Relaxed structures from a DFT study of the aqueous cleavage of the Si-F bond of Si(OH)3-F by HO2⁻ (keeping its O-O bond); 3 further explicit waters

They can include metastable forms and fragments. Learned potentials proposed many of the starting structures.

The reactants' complex (1 F, 10 H, 8 O and 1 Si atoms, charge -1, singlet), relaxed in B3LYP-D4 in a continuum of water:
20
pbc="F F F"
O -2.631 -0.326 -0.418
Si -1.432 0.076 -1.461
O -1.114 1.691 -1.336
O -0.115 -0.802 -1.393
F -2.193 -0.082 -2.895
O 2.025 0.584 -1.871
O 1.66 1.792 -1.163
O -1.738 -0.839 2.114
O 0.72 -1.339 1.024
O 2.195 0.931 1.313
H -2.367 -0.505 0.52
H -0.151 1.891 -1.276
H 1.203 -0.005 -1.728
H 1.878 1.559 -0.213
H -0.825 -1.118 1.853
H -2.145 -1.63 2.498
H 1.149 -2.207 1.065
H 0.417 -1.209 0.066
H 1.687 0.08 1.29
H 1.776 1.459 2.011

The products' complex (1 F, 10 H, 8 O and 1 Si atoms, charge -1, singlet), relaxed in B3LYP-D4 in a continuum of water:
20
pbc="F F F"
O 1.551 -1.99 0.979
Si 0.852 -0.534 0.799
O 1.296 0.393 2.058
O 1.215 0.083 -0.658
F 0.007 2.287 -1.026
O -0.826 -0.632 0.975
O -1.446 -1.307 -0.155
O 0.117 -3.62 -0.672
O -2.067 0.842 -1.548
O 0.576 2.914 1.433
H 1.184 -2.705 0.4
H 1.093 1.363 1.941
H 0.78 0.967 -0.879
H -1.721 -0.521 -0.727
H -0.562 -2.914 -0.706
H 0.467 -3.675 -1.574
H -2.859 1.267 -1.188
H -1.311 1.469 -1.349
H 0.344 2.768 0.471
H 1.311 3.545 1.425

An intermediate (1 F, 10 H, 8 O and 1 Si atoms, charge -1, singlet), relaxed in B3LYP-D4 in a continuum of water:
20
pbc="F F F"
O -1.674 0.033 -0.299
Si -1.122 1.56 0.165
O -1.408 2.034 1.746
O -0.316 2.514 -0.957
F -2.59 2.292 -0.311
O 0.509 0.864 0.573
O 0.538 0.097 1.801
O 2.158 -0.157 -1.318
O -0.101 -1.809 -1.589
O 0.33 -2.504 1.031
H -2.594 0.035 -0.601
H -0.772 1.64 2.363
H 0.648 2.423 -0.946
H 0.444 -0.847 1.496
H 2.903 -0.601 -0.886
H 1.62 0.227 -0.577
H 0.75 -1.323 -1.661
H -0.715 -1.132 -1.214
H 0.207 -2.398 0.054
H 1.187 -2.946 1.131

A reactant or product on its own (4 H, 5 O and 1 Si atoms, singlet), relaxed in B3LYP-D4 in a continuum of water:
10
pbc="F F F"
O -1.806 0.077 -1.008
O -1.252 0.271 0.323
Si 0.381 -0.116 0.278
O 0.855 -0.024 1.827
O 1.217 0.938 -0.633
O 0.629 -1.612 -0.301
H -2.02 0.993 -1.268
H 0.462 -0.603 2.498
H 1.113 1.891 -0.49
H 0.42 -1.816 -1.226
